Relaxed structures: I41/amd Sn(110) on P6/mmm YSi2(10-10)

5 cells of Sn(110) on 4 of YSi2(10-10), with [1-10] along [1-210]; the film is strained by −0.2% and −1.5% in the plane and +0.8% along its normal. The learned potential PET-MAD placed the film on the substrate, for up to three pairs of terminations. DFT then relaxed up to 6 Å on each side of the interface, with the rest of the substrate held and the rest of the film rigid, and the same atoms of each slab alone.

The interface (Si32Sn30Y16), relaxed in r2SCAN+rVV10:
78
Lattice="0 8.1334 0 -7.9507 -4.0667 0 0 0 38.4" pbc="T T F"
Si -5.963 -0.002 6.712
Si -1.988 -0.002 6.712
Si -5.963 4.065 6.712
Si -1.988 4.065 6.712
Y -3.975 -2.033 7.797
Y -3.975 2.034 7.797
Y 0.001 2.034 7.797
Y 0.001 6.101 7.797
Si -5.961 -0.002 8.989
Si -1.986 -0.002 8.989
Si -5.961 4.065 8.989
Si -1.986 4.065 8.989
Si -5.962 -2.037 10.19
Si -5.962 2.03 10.19
Si -1.987 2.03 10.19
Si -1.987 6.096 10.19
Y -3.976 -0.001 11.392
Y -0.001 -0.001 11.392
Y -3.976 4.066 11.392
Y -0.001 4.066 11.392
Si -5.963 -2.033 12.507
Si -5.963 2.033 12.507
Si -1.988 2.033 12.507
Si -1.988 6.1 12.507
Si -5.963 0 13.681
Si -1.988 0 13.681
Si -5.963 4.067 13.681
Si -1.988 4.067 13.681
Y -7.948 -2.026 14.794
Y -3.979 -2.021 14.787
Y -3.972 2.03 14.789
Y 0 6.098 14.786
Si -5.958 0.028 15.983
Si -1.99 0.013 15.979
Si -5.979 4.061 15.979
Si -1.972 4.08 15.979
Si -5.989 -2.006 17.163
Si -5.953 2.026 17.233
Si -1.982 2.037 17.189
Si -1.982 6.12 17.179
Y -3.976 4.092 18.145
Y -7.935 0.003 18.241
Y -3.971 -0.008 18.204
Y -0.032 0.002 18.224
Si -5.941 -2.196 19.488
Si -2.044 2.183 19.515
Si -1.998 5.962 19.497
Si -5.941 2.23 19.564
Sn -5.654 -0.034 21.13
Sn -2.385 -0.036 21.146
Sn -4.043 3.95 21.29
Sn -0.794 4.043 21.395
Sn -7.25 4.051 21.4
Sn -5.356 -2.247 23.387
Sn -3.759 1.875 23.432
Sn -2.227 5.901 23.42
Sn -6.962 1.878 23.475
Sn -0.594 1.875 23.468
Sn -7.262 -0.332 25.471
Sn -4.065 -0.319 25.458
Sn -0.872 -0.338 25.461
Sn -2.517 3.734 25.476
Sn -5.653 3.75 25.485
Sn -6.847 -2.466 27.542
Sn -5.257 1.601 27.542
Sn -2.076 1.6 27.542
Sn -3.666 5.667 27.542
Sn -0.486 5.667 27.542
Sn -6.051 -0.432 29.681
Sn -2.87 -0.432 29.681
Sn -7.641 3.634 29.681
Sn -4.461 3.634 29.681
Sn -1.28 3.634 29.681
Sn -5.262 -2.465 31.694
Sn -6.852 1.602 31.694
Sn -3.672 1.602 31.694
Sn -0.492 1.602 31.694
Sn -2.082 5.668 31.694

The strained slab of I41/amd Sn(110) alone (Sn30), relaxed in r2SCAN+rVV10:
30
Lattice="0 8.1334 0 -7.9507 -4.0667 0 0 0 24" pbc="T T F"
Sn -6.776 -0.782 6.81
Sn -3.596 -0.782 6.81
Sn -5.186 3.285 6.81
Sn -2.006 3.285 6.809
Sn -0.415 7.352 6.809
Sn -5.143 -2.621 8.761
Sn -6.733 1.446 8.761
Sn -3.553 1.446 8.761
Sn -0.372 1.446 8.761
Sn -1.962 5.512 8.76
Sn -4.889 -0.508 10.976
Sn -1.709 -0.509 10.976
Sn -6.479 3.558 10.976
Sn -3.298 3.558 10.976
Sn -0.118 3.558 10.976
Sn -6.802 -2.395 13.013
Sn -5.212 1.671 13.013
Sn -2.032 1.671 13.013
Sn -3.622 5.738 13.013
Sn -0.442 5.738 13.013
Sn -6.006 -0.362 15.152
Sn -2.826 -0.362 15.152
Sn -7.596 3.705 15.152
Sn -4.416 3.705 15.152
Sn -1.236 3.705 15.152
Sn -5.217 -2.394 17.165
Sn -6.808 1.672 17.165
Sn -3.627 1.672 17.165
Sn -0.447 1.672 17.165
Sn -2.037 5.739 17.165
